Relaxed point defects in Ti4B2O11 (P2/c)

Each is one defect in a periodic cell, named by the atoms that it adds and removes. Nearby atoms may have rearranged, and its site needn't be the most stable one. Unless it was free, the lattice is the bulk crystal's, which may come from another functional.

B in place of one O atom (B13O65Ti24, charge +3, atomic moments summing to 1.8 μB), loosely relaxed in r2SCAN:
102
Lattice="8.9278 0 0.0083 0 8.9293 0 -0.4719 0 12.9713" pbc="T T T"
O 7.425 1.37 0.319
O 7.426 4.445 0.292
O 7.415 7.463 0.298
O 5.028 8.726 1.134
O 5.392 5.856 1.346
O 5.438 2.803 1.437
Ti 7.301 2.989 1.419
Ti 6.813 8.812 1.38
Ti 1.732 1.739 1.514
O 0.352 2.99 1.643
O 3.048 3.013 1.604
O 3.019 5.931 1.609
Ti 7.243 5.914 1.615
O 2.742 0.05 1.692
Ti 1.549 4.516 1.701
O 0.312 5.992 1.698
Ti 1.705 7.255 1.705
B 4.083 0.225 1.993
B 4.332 6.222 2.041
B 4.363 3.274 2.055
O 7.564 1.264 2.81
O 7.21 4.406 2.811
O 7.151 7.505 2.785
O 4.428 0.894 3.145
O 4.378 4.004 3.224
O 4.363 6.944 3.221
O 1.064 1.174 3.369
B 8.662 0.881 3.541
O 1.509 4.438 3.676
O 1.529 7.422 3.652
B 4.523 0.264 4.379
B 4.365 3.279 4.411
B 4.482 6.264 4.432
O 8.407 0.095 4.668
O 5.799 0.036 4.843
O 8.37 2.905 4.785
Ti 7.165 4.437 4.789
O 5.799 6.03 4.828
O 8.39 5.996 4.794
Ti 7.18 7.38 4.815
O 5.648 3.02 4.898
Ti 1.559 5.934 4.897
O 3.255 2.802 4.963
Ti 6.934 1.626 5.089
Ti 1.406 3.059 5.088
O 3.406 5.886 5.125
Ti 1.634 8.825 5.109
O 3.432 8.874 5.087
O 1.291 1.439 6.157
O 1.304 4.469 6.22
O 1.319 7.403 6.212
O 7.129 4.457 6.771
O 7.159 7.499 6.751
O 7.155 1.51 6.857
O 5.038 0.07 7.825
O 5.034 3.048 7.835
O 5.03 6.017 7.804
Ti 6.854 5.978 7.928
O 2.645 2.936 8.135
Ti 6.847 3.052 8.108
O 2.646 8.895 8.131
Ti 6.849 8.926 8.11
Ti 1.236 1.478 8.194
O 0.093 2.961 8.184
Ti 1.239 4.465 8.232
O 0.086 5.935 8.183
O 2.644 5.921 8.154
Ti 1.239 7.423 8.238
O 0.093 8.905 8.199
B 3.947 2.688 8.549
B 3.954 5.672 8.544
B 3.95 8.643 8.538
O 6.902 1.498 9.336
O 6.913 4.505 9.32
O 6.903 7.426 9.297
O 4.106 2.017 9.749
O 4.12 5.004 9.746
O 4.107 7.964 9.736
O 1.304 1.503 10.16
O 1.311 4.489 10.173
O 1.308 7.438 10.187
B 4.274 5.675 10.947
B 4.263 8.642 10.934
B 4.27 2.682 10.952
Ti 6.987 1.465 11.289
O 8.13 2.953 11.304
Ti 6.981 4.457 11.267
O 8.139 5.934 11.305
Ti 6.985 7.414 11.26
O 5.566 8.889 11.345
O 8.133 8.896 11.26
Ti 1.354 0.013 11.413
O 5.574 2.936 11.359
Ti 1.362 3.036 11.4
O 5.579 5.923 11.352
Ti 1.363 5.983 11.528
O 3.167 0.069 11.639
O 3.179 3.027 11.672
O 3.188 6.024 11.671
O 1.037 1.485 12.697
O 1.108 4.472 12.703
O 1.068 7.492 12.751

B in place of one O atom (B13O65Ti24, charge +5), loosely relaxed in r2SCAN:
102
Lattice="8.9278 0 0.0083 0 8.9293 0 -0.4719 0 12.9713" pbc="T T T"
O 7.435 1.473 0.304
O 7.448 4.445 0.312
O 7.359 7.437 0.299
O 5.257 2.908 1.195
O 5.262 5.87 1.31
O 2.845 3.091 1.432
O 5.328 0.007 1.517
Ti 7.097 2.944 1.485
Ti 7.086 5.94 1.495
Ti 7.189 -0.001 1.604
Ti 1.48 1.5 1.626
Ti 1.465 4.532 1.611
O 2.894 6.023 1.628
O 0.372 0.017 1.732
O 0.342 6.042 1.715
Ti 1.506 7.444 1.697
O 2.959 0.184 1.775
B 4.138 3.26 1.836
O 0.376 3.02 1.96
B 4.205 6.265 2.028
B 4.244 0.433 2.104
O 7.192 1.494 2.838
O 7.072 4.43 2.85
O 7.232 7.409 2.855
O 4.265 3.613 3.201
O 4.369 6.907 3.246
O 4.465 1.226 3.452
O 1.667 1.427 3.62
O 1.642 4.606 3.598
O 1.662 7.423 3.731
B 4.872 2.594 3.831
Ti 1.152 3.009 4.37
B 4.554 6.249 4.432
B 4.632 0.255 4.571
O 5.779 2.765 4.798
O 8.347 2.99 4.794
Ti 7.063 4.511 4.771
O 5.856 5.993 4.834
Ti 7.387 7.39 4.811
O 5.92 8.871 4.821
O 8.531 0.002 4.851
Ti 7.267 1.389 4.899
O 8.429 5.838 4.857
Ti 1.715 5.96 5.014
Ti 1.679 8.845 4.951
O 3.5 5.88 5.192
O 3.519 8.819 5.173
O 1.734 1.801 6.051
O 1.699 4.129 6.091
O 1.385 7.431 6.203
B 2.163 2.956 6.612
O 7.094 4.446 6.73
O 7.132 7.447 6.747
O 7.184 1.486 6.751
O 5.055 3.022 7.702
O 4.968 0.106 7.773
O 4.944 6.025 7.761
O 2.689 2.922 7.914
Ti 6.893 3.017 8.008
Ti 6.761 5.992 7.963
O 2.59 0.01 8.142
Ti 6.783 0.001 8.051
O 0.137 2.956 8.108
O 2.567 5.883 8.133
O 0.03 5.972 8.128
O 0.059 8.901 8.131
Ti 1.252 7.435 8.202
Ti 1.145 1.388 8.411
Ti 1.093 4.553 8.407
B 4.034 2.681 8.455
B 3.9 5.66 8.521
B 3.918 8.674 8.528
O 6.909 1.494 9.28
O 6.925 4.466 9.268
O 6.843 7.447 9.266
O 4.013 2.105 9.677
O 4.079 4.992 9.714
O 4.074 7.999 9.719
O 1.273 1.536 10.189
O 1.276 4.474 10.187
O 1.288 7.465 10.151
B 4.247 2.734 10.901
B 4.256 5.662 10.92
B 4.249 8.662 10.927
Ti 6.966 1.495 11.284
O 5.552 2.95 11.287
O 8.128 2.968 11.275
Ti 6.982 4.478 11.264
O 5.555 5.907 11.322
O 8.123 5.96 11.259
Ti 6.952 7.453 11.319
O 5.547 8.917 11.325
O 8.119 8.913 11.262
Ti 1.339 0.009 11.485
Ti 1.345 6.043 11.484
O 3.153 0.094 11.64
Ti 1.342 3.027 11.568
O 3.154 3.054 11.642
O 3.155 6.01 11.632
O 1.02 1.504 12.698
O 0.987 4.534 12.684
O 1.102 7.499 12.719

B in place of one O atom (B13O65Ti24, charge -1), loosely relaxed in r2SCAN:
102
Lattice="8.9278 0 0.0083 0 8.9293 0 -0.4719 0 12.9713" pbc="T T T"
O 7.387 4.453 0.245
O 7.366 1.455 0.252
O 7.368 7.455 0.257
O 5.273 5.913 1.279
O 5.287 2.898 1.419
O 5.281 0.029 1.522
Ti 7.05 2.949 1.492
Ti 7.1 5.931 1.469
Ti 1.547 1.536 1.641
O 2.863 3.078 1.598
O 2.874 5.966 1.633
O 2.895 8.848 1.565
Ti 7.1 8.916 1.559
O 0.348 2.951 1.739
Ti 1.505 4.47 1.736
O 0.328 5.982 1.679
Ti 1.468 7.474 1.73
O 0.342 0.064 1.762
B 4.187 6.185 2.037
B 4.101 0.4 2.074
B 4.157 3.006 2.291
O 7.207 1.497 2.808
O 7.161 4.483 2.794
O 7.167 7.415 2.802
O 4.342 6.853 3.232
O 4.329 4.05 3.269
B 3.818 1.462 3.364
O 2.209 1.492 3.626
O 1.555 4.462 3.691
O 1.571 7.441 3.693
B 4.456 3.016 4.265
B 4.5 6.181 4.424
B 4.47 0.395 4.521
O 5.804 0.086 4.721
Ti 7.174 4.441 4.721
O 8.412 0.004 4.765
Ti 7.247 1.519 4.755
O 5.846 2.946 4.75
O 8.406 3.003 4.772
O 5.807 5.969 4.841
O 8.361 5.969 4.799
Ti 7.233 7.444 4.755
Ti 1.599 5.923 4.959
Ti 1.695 3.009 5.064
Ti 1.658 8.851 5.057
O 3.409 5.912 5.183
O 3.444 3.079 5.289
O 3.474 8.774 5.278
O 1.304 1.463 6.181
O 1.303 4.479 6.246
O 1.319 7.42 6.232
O 7.124 1.503 6.761
O 7.11 4.475 6.761
O 7.103 7.476 6.754
O 4.991 0.082 7.796
O 4.99 3.048 7.8
O 4.987 6.025 7.803
Ti 6.83 0.048 7.992
Ti 6.827 3.01 7.973
Ti 6.824 5.991 7.953
O 2.615 2.941 8.144
O 2.618 8.905 8.144
Ti 1.2 1.475 8.19
O 0.06 2.956 8.175
Ti 1.198 4.459 8.196
O 0.054 5.943 8.185
O 2.617 5.926 8.165
Ti 1.21 7.424 8.22
O 0.063 8.91 8.177
B 3.921 2.69 8.526
B 3.923 5.668 8.539
B 3.924 8.649 8.522
O 6.88 1.497 9.295
O 6.883 4.474 9.287
O 6.881 7.449 9.286
O 4.092 2.012 9.725
O 4.096 4.985 9.733
O 4.092 7.962 9.717
O 1.293 1.491 10.149
O 1.297 4.471 10.155
O 1.3 7.451 10.157
B 4.259 2.697 10.919
B 4.257 5.67 10.93
B 4.257 8.644 10.913
Ti 6.974 1.473 11.281
O 5.558 2.954 11.312
O 8.126 2.954 11.258
Ti 6.98 4.451 11.252
O 5.56 5.932 11.312
O 8.125 5.941 11.251
Ti 6.975 7.432 11.263
O 5.555 8.904 11.306
O 8.127 8.914 11.251
Ti 1.346 3.031 11.441
Ti 1.345 0.028 11.454
Ti 1.337 5.988 11.51
O 3.181 0.061 11.64
O 3.181 3.047 11.641
O 3.178 6.022 11.65
O 1.092 1.507 12.684
O 1.045 4.478 12.673
O 1.041 7.468 12.675

B in place of one O atom (B13O65Ti24, charge -3), loosely relaxed in r2SCAN:
102
Lattice="8.9278 0 0.0083 0 8.9293 0 -0.4719 0 12.9713" pbc="T T T"
O 7.401 1.497 0.24
O 7.41 7.391 0.235
O 7.373 4.448 0.25
O 5.313 2.958 1.346
O 5.314 5.889 1.325
O 5.299 8.845 1.331
Ti 7.219 8.894 1.435
Ti 7.162 2.947 1.533
Ti 7.161 5.91 1.53
O 2.931 0.031 1.638
O 2.935 3.085 1.614
O 2.938 5.892 1.64
Ti 1.504 1.472 1.712
O 0.298 3.057 1.697
O 0.293 5.919 1.695
Ti 1.513 7.5 1.714
Ti 1.484 4.491 1.801
B 4.24 0.297 2.019
B 4.213 3.292 2.049
B 4.213 6.181 2.045
B 0.232 0.014 2.245
O 7.16 4.458 2.833
O 7.089 1.544 2.858
O 7.077 7.376 2.853
O 4.376 1.002 3.221
O 4.354 3.925 3.288
O 4.347 6.836 3.267
O 1.7 1.682 3.685
O 1.559 4.456 3.741
O 1.684 7.224 3.683
B 4.435 0.285 4.412
B 4.523 3.27 4.49
B 4.51 6.189 4.472
Ti 1.443 8.913 4.59
Ti 7.155 1.527 4.738
Ti 7.142 7.45 4.725
O 8.34 0.019 4.759
O 8.377 2.98 4.829
Ti 7.282 4.486 4.794
O 8.366 5.991 4.826
O 5.742 0.019 4.861
O 5.83 3.027 4.878
O 5.818 5.941 4.867
O 3.319 8.85 5.038
Ti 1.643 2.959 5.07
Ti 1.636 5.941 5.062
O 3.489 2.943 5.274
O 3.478 5.863 5.262
O 1.29 1.443 6.193
O 1.282 7.449 6.202
O 1.314 4.45 6.279
O 7.114 1.505 6.777
O 7.142 4.485 6.783
O 7.112 7.464 6.78
O 5.002 0.08 7.798
O 5.01 3.053 7.82
O 5.009 6.027 7.814
Ti 6.854 0.039 7.97
Ti 6.857 3.013 8
Ti 6.857 6 7.994
Ti 1.219 1.465 8.09
O 2.635 2.929 8.133
O 2.634 5.933 8.138
Ti 1.22 7.438 8.087
O 2.636 8.894 8.128
O 0.063 2.95 8.18
Ti 1.202 4.452 8.249
O 0.062 5.942 8.193
O 0.06 8.912 8.175
B 3.934 2.686 8.532
B 3.931 5.673 8.529
B 3.936 8.645 8.523
O 6.889 1.497 9.296
O 6.892 4.47 9.298
O 6.89 7.449 9.295
O 4.097 2.006 9.73
O 4.091 4.986 9.725
O 4.107 7.968 9.721
O 1.312 1.487 10.13
O 1.317 4.458 10.145
O 1.314 7.449 10.144
B 4.262 2.693 10.925
B 4.26 5.67 10.922
B 4.269 8.649 10.922
O 8.135 2.964 11.247
O 8.136 5.925 11.244
Ti 6.988 1.474 11.263
O 5.567 2.951 11.304
Ti 6.983 4.448 11.281
O 5.568 5.924 11.297
Ti 6.987 7.42 11.268
O 5.574 8.901 11.309
O 8.128 8.91 11.254
Ti 1.356 0.052 11.379
Ti 1.345 3.011 11.514
Ti 1.345 6.02 11.499
O 3.202 0.077 11.643
O 3.2 3.05 11.653
O 3.2 6.03 11.651
O 1.068 1.5 12.658
O 1.07 4.488 12.66
O 1.072 7.467 12.665

B in place of one O atom (B13O65Ti24, charge +2, atomic moments summing to 0.7 μB), loosely relaxed in r2SCAN:
102
Lattice="8.9278 0 0.0083 0 8.9293 0 -0.4719 0 12.9713" pbc="T T T"
O 7.354 1.498 0.3
O 7.427 4.495 0.284
O 7.341 7.487 0.298
O 5.294 3.112 1.204
O 5.232 5.92 1.28
O 5.231 0.055 1.541
O 2.884 3.026 1.474
Ti 7.143 3.001 1.471
Ti 7.069 5.973 1.46
O 2.837 8.81 1.542
Ti 7.082 0.024 1.553
Ti 1.439 1.514 1.569
Ti 1.487 4.506 1.682
O 0.304 5.943 1.734
O 2.854 5.964 1.66
Ti 1.399 7.462 1.701
O 0.289 0.065 1.78
O 0.336 2.974 1.767
B 4.181 2.995 1.871
B 4.165 6.254 2.013
B 4.039 0.232 2.08
O 7.12 1.578 2.826
O 7.108 4.497 2.827
O 7.153 7.46 2.816
O 4.346 6.899 3.227
O 4.253 2.626 3.284
B 3.577 1.305 3.429
O 2.156 1.427 3.629
O 1.665 4.408 3.676
O 1.586 7.438 3.69
B 4.549 6.255 4.436
B 4.46 0.227 4.6
O 8.446 0.05 4.741
O 5.803 0.103 4.722
B 4.568 3.014 4.658
O 8.465 3.003 4.748
Ti 7.285 4.507 4.743
Ti 7.302 1.523 4.769
O 5.857 6.025 4.818
O 8.423 5.998 4.76
Ti 7.259 7.452 4.765
O 5.885 3.092 4.909
Ti 1.664 5.922 4.907
Ti 1.636 3.039 5.107
O 3.483 5.847 5.144
Ti 1.578 8.819 5.097
O 3.463 8.676 5.328
O 3.499 3.055 5.428
O 1.337 1.474 6.152
O 1.329 4.481 6.205
O 1.332 7.379 6.209
O 7.151 1.519 6.729
O 7.144 7.498 6.725
O 7.185 4.518 6.751
O 5.023 0.087 7.794
O 5.037 3.057 7.809
O 5.028 6.027 7.8
Ti 6.85 0.051 7.988
Ti 6.864 3.033 7.958
Ti 6.855 6.001 7.963
O 2.644 2.957 8.146
O 2.645 5.933 8.149
O 2.641 8.913 8.134
Ti 1.24 1.487 8.222
O 0.099 2.969 8.153
Ti 1.239 4.474 8.231
O 0.092 5.95 8.184
Ti 1.24 7.432 8.23
O 0.099 8.92 8.152
B 3.956 2.702 8.528
B 3.955 5.678 8.534
B 3.949 8.66 8.523
O 6.922 1.518 9.284
O 6.917 4.496 9.284
O 6.91 7.477 9.283
O 4.114 2.018 9.724
O 4.111 5.003 9.735
O 4.105 7.983 9.723
O 1.292 1.499 10.158
O 1.294 4.481 10.166
O 1.301 7.457 10.169
B 4.266 2.707 10.917
B 4.26 5.683 10.934
B 4.257 8.662 10.921
Ti 6.969 1.493 11.234
Ti 6.976 4.472 11.226
Ti 6.967 7.451 11.241
O 5.554 0.005 11.322
O 8.12 0.004 11.277
O 5.564 2.98 11.314
O 8.125 2.973 11.278
O 5.562 5.951 11.329
O 8.121 5.965 11.268
Ti 1.347 0.009 11.432
Ti 1.35 3.03 11.427
Ti 1.342 5.991 11.504
O 3.168 3.034 11.633
O 3.166 0.058 11.65
O 3.168 6.017 11.656
O 1.04 1.5 12.691
O 1.035 4.486 12.697
O 1.014 7.459 12.706

B in place of one O atom (B13O65Ti24, charge +4, atomic moments summing to 0.9 μB), loosely relaxed in r2SCAN:
102
Lattice="8.9278 0 0.0083 0 8.9293 0 -0.4719 0 12.9713" pbc="T T T"
O 7.424 1.375 0.322
O 7.425 4.449 0.295
O 7.411 7.467 0.308
O 5.015 8.727 1.13
O 5.393 5.858 1.35
O 5.438 2.805 1.442
Ti 7.297 2.99 1.421
Ti 6.796 8.823 1.38
Ti 1.728 1.743 1.513
O 0.349 2.994 1.646
O 3.048 3.015 1.619
O 3.018 5.936 1.62
Ti 7.24 5.917 1.6
O 2.729 0.052 1.707
Ti 1.548 4.517 1.692
O 0.307 5.992 1.71
Ti 1.701 7.252 1.699
B 4.073 0.227 1.989
B 4.333 6.226 2.043
B 4.365 3.273 2.062
O 7.549 1.279 2.812
O 7.213 4.417 2.834
O 7.147 7.519 2.794
O 4.427 0.89 3.147
O 4.391 4 3.238
O 4.373 6.938 3.233
O 1.047 1.184 3.382
B 8.647 0.892 3.532
O 1.51 4.421 3.687
O 1.521 7.408 3.663
B 4.495 0.257 4.374
B 4.401 3.287 4.423
B 4.51 6.241 4.425
O 8.375 0.121 4.676
O 8.292 2.918 4.818
Ti 7.252 4.488 4.781
O 5.827 6.002 4.819
O 8.356 5.988 4.775
Ti 7.166 7.415 4.815
O 5.779 0.047 4.861
O 5.692 3.024 4.909
Ti 1.617 5.926 4.902
O 3.298 2.812 5.002
Ti 6.906 1.603 5.106
Ti 1.463 3.039 5.092
O 3.441 5.856 5.134
Ti 1.616 8.805 5.116
O 3.417 8.859 5.088
O 1.28 1.44 6.134
O 1.3 4.451 6.201
O 1.307 7.376 6.203
O 7.159 7.508 6.719
O 7.147 1.501 6.838
O 7.136 4.465 6.752
O 5.044 0.067 7.819
O 5.043 3.046 7.828
O 5.031 6.015 7.793
Ti 6.849 5.983 7.925
O 2.646 2.931 8.123
Ti 6.852 3.058 8.117
O 2.643 5.913 8.144
O 2.644 8.89 8.115
Ti 6.848 8.919 8.135
Ti 1.238 1.474 8.213
O 0.09 2.956 8.174
Ti 1.241 4.461 8.244
O 0.085 5.928 8.175
Ti 1.239 7.417 8.248
O 0.09 8.901 8.185
B 3.95 2.688 8.539
B 3.954 5.67 8.537
B 3.949 8.642 8.527
O 6.906 1.501 9.325
O 6.911 4.516 9.303
O 6.905 7.422 9.293
O 4.107 2.02 9.741
O 4.122 5.008 9.739
O 4.103 7.967 9.728
O 1.302 1.501 10.156
O 1.308 4.49 10.172
O 1.304 7.437 10.184
B 4.271 2.683 10.945
B 4.274 5.676 10.941
B 4.261 8.642 10.927
Ti 6.985 1.468 11.292
O 8.127 2.956 11.3
Ti 6.978 4.461 11.27
O 5.579 5.925 11.348
O 8.135 5.936 11.305
Ti 6.982 7.418 11.267
O 5.565 8.889 11.339
O 8.13 8.898 11.259
Ti 1.356 0.011 11.42
O 5.575 2.938 11.352
Ti 1.367 3.036 11.406
Ti 1.367 5.987 11.526
O 3.165 0.068 11.635
O 3.179 3.025 11.668
O 3.187 6.023 11.666
O 1.038 1.489 12.696
O 1.109 4.473 12.706
O 1.065 7.493 12.756

B in place of one O atom (B13O65Ti24, charge -2, atomic moments summing to 0.8 μB), loosely relaxed in r2SCAN:
102
Lattice="8.9278 0 0.0083 0 8.9293 0 -0.4719 0 12.9713" pbc="T T T"
O 7.397 1.477 0.246
O 7.37 4.437 0.256
O 7.416 7.393 0.255
O 5.289 5.877 1.329
O 5.267 8.854 1.32
O 5.322 2.934 1.371
Ti 7.141 8.87 1.4
Ti 7.168 2.936 1.528
Ti 7.139 5.897 1.529
O 2.92 0.049 1.645
Ti 1.555 1.543 1.636
O 2.946 3.09 1.619
O 2.907 5.945 1.639
O 0.315 3.053 1.684
O 0.282 5.948 1.713
Ti 1.471 4.529 1.801
Ti 1.477 7.543 1.751
B 4.218 0.308 2.036
B 4.193 6.2 2.047
B 4.225 3.3 2.061
B 0.213 0.096 2.3
O 7.155 1.49 2.833
O 7.163 4.447 2.829
O 7.058 7.375 2.836
O 4.385 1.002 3.23
O 4.355 3.944 3.292
O 4.344 6.846 3.27
O 1.656 1.658 3.67
O 1.559 4.455 3.729
O 1.703 7.226 3.694
B 4.449 0.284 4.424
B 4.524 3.262 4.482
B 4.51 6.186 4.469
Ti 1.465 8.888 4.624
Ti 7.175 1.521 4.747
Ti 7.144 7.447 4.719
O 8.349 0.003 4.753
O 8.376 2.974 4.826
Ti 7.279 4.486 4.786
O 8.366 5.988 4.816
O 5.755 0.014 4.859
O 5.834 2.997 4.851
O 5.82 5.933 4.858
Ti 1.642 2.94 5.052
Ti 1.644 5.925 5.069
O 3.334 8.854 5.052
O 3.485 2.926 5.255
O 3.481 5.857 5.263
O 1.296 1.44 6.192
O 1.29 7.446 6.199
O 1.312 4.437 6.269
O 7.122 1.502 6.768
O 7.138 4.479 6.775
O 7.112 7.456 6.773
O 5.008 0.072 7.8
O 5.016 3.045 7.818
O 5.014 6.021 7.821
Ti 6.854 0.035 7.957
Ti 6.857 3.012 8.006
Ti 6.856 5.989 7.982
Ti 1.223 1.463 8.094
O 2.637 2.93 8.131
O 2.635 5.93 8.139
Ti 1.223 7.434 8.092
O 2.638 8.894 8.132
O 0.064 2.948 8.177
Ti 1.206 4.448 8.242
O 0.063 5.939 8.188
O 0.061 8.908 8.176
B 3.935 2.684 8.531
B 3.932 5.672 8.537
B 3.938 8.643 8.526
O 6.89 1.491 9.296
O 6.895 4.466 9.301
O 6.896 7.445 9.299
O 4.1 2.008 9.731
O 4.09 4.992 9.736
O 4.109 7.967 9.724
O 1.312 1.495 10.135
O 1.315 4.461 10.149
O 1.314 7.447 10.148
B 4.264 2.692 10.926
B 4.259 5.676 10.932
B 4.269 8.647 10.925
Ti 6.99 7.421 11.236
O 8.126 8.909 11.249
Ti 6.989 1.476 11.25
O 5.57 2.946 11.309
O 8.131 2.959 11.255
Ti 6.981 4.449 11.281
O 5.571 5.927 11.307
O 8.134 5.927 11.255
O 5.575 8.893 11.316
Ti 1.36 0.037 11.363
Ti 1.354 3.032 11.481
Ti 1.346 6.034 11.531
O 3.2 0.082 11.643
O 3.2 3.053 11.654
O 3.2 6.037 11.664
O 1.07 1.503 12.656
O 1.072 4.492 12.67
O 1.061 7.489 12.681

B in place of one Ti atom (B13O66Ti23, charge -1), loosely relaxed in r2SCAN:
102
Lattice="8.9278 0 0.0083 0 8.9293 0 -0.4719 0 12.9713" pbc="T T T"
O 7.404 1.478 0.258
O 7.468 4.429 0.285
O 7.45 7.443 0.28
O 5.346 0 1.305
O 5.347 2.948 1.348
O 5.324 5.905 1.343
Ti 7.153 2.943 1.498
O 3.007 3.32 1.538
Ti 7.213 5.922 1.506
Ti 7.153 8.903 1.497
O 3.002 8.696 1.628
Ti 1.507 4.38 1.695
O 0.366 5.97 1.704
O 2.889 6.009 1.665
Ti 1.559 7.55 1.695
O 0.354 0.25 1.846
O 0.381 2.731 1.842
B 4.211 0.242 2.009
B 4.261 3.405 2.015
B 4.21 6.253 2.028
B 0.728 1.484 2.397
O 7.15 1.488 2.84
O 7.219 4.452 2.819
O 7.195 7.443 2.816
O 4.313 0.953 3.199
O 4.379 6.918 3.246
O 4.421 3.99 3.27
O 1.397 1.478 3.605
O 1.537 4.438 3.673
O 1.532 7.434 3.691
B 4.48 0.281 4.394
B 4.518 3.253 4.429
B 4.519 6.218 4.425
O 5.787 0.02 4.8
O 8.351 0.012 4.824
Ti 7.189 1.5 4.775
O 8.36 2.985 4.819
Ti 7.231 4.477 4.768
O 5.821 5.962 4.832
O 8.37 5.969 4.809
Ti 7.216 7.451 4.765
O 5.808 2.984 4.857
Ti 1.606 5.918 4.935
Ti 1.58 2.975 5.021
Ti 1.575 8.859 5.027
O 3.419 2.87 5.105
O 3.41 8.884 5.141
O 3.438 5.876 5.151
O 1.32 1.467 6.184
O 1.33 4.438 6.192
O 1.323 7.41 6.201
O 7.118 1.499 6.767
O 7.127 4.478 6.765
O 7.115 7.461 6.761
O 5.011 0.068 7.8
O 5.015 3.05 7.797
O 5.017 6.018 7.8
Ti 6.848 0.036 7.989
Ti 6.854 3.009 7.984
Ti 6.855 5.987 7.971
O 2.641 2.943 8.128
O 2.641 5.916 8.127
O 2.636 8.887 8.126
Ti 1.223 1.465 8.218
O 0.074 2.954 8.163
Ti 1.228 4.446 8.241
O 0.069 5.925 8.153
Ti 1.222 7.414 8.234
O 0.071 8.901 8.163
B 3.942 2.692 8.524
B 3.941 5.672 8.53
B 3.937 8.64 8.524
O 6.894 1.494 9.291
O 6.896 4.471 9.295
O 6.897 7.441 9.293
O 4.115 2.018 9.722
O 4.109 5.007 9.734
O 4.104 7.965 9.724
O 1.326 1.487 10.11
O 1.303 4.494 10.135
O 1.301 7.411 10.134
B 4.27 2.701 10.921
B 4.262 5.672 10.942
B 4.269 8.643 10.924
O 8.131 2.958 11.237
Ti 6.989 4.45 11.248
O 8.125 5.935 11.249
O 8.133 8.91 11.241
Ti 6.991 1.476 11.263
O 5.577 2.952 11.315
O 5.569 5.92 11.34
Ti 6.991 7.431 11.252
O 5.579 8.892 11.309
Ti 1.356 0.07 11.519
Ti 1.353 2.968 11.524
Ti 1.342 5.986 11.477
O 3.201 3.064 11.636
O 3.208 0.068 11.656
O 3.183 6.016 11.665
O 1.092 1.509 12.588
O 1.007 4.482 12.674
O 1.027 7.469 12.685
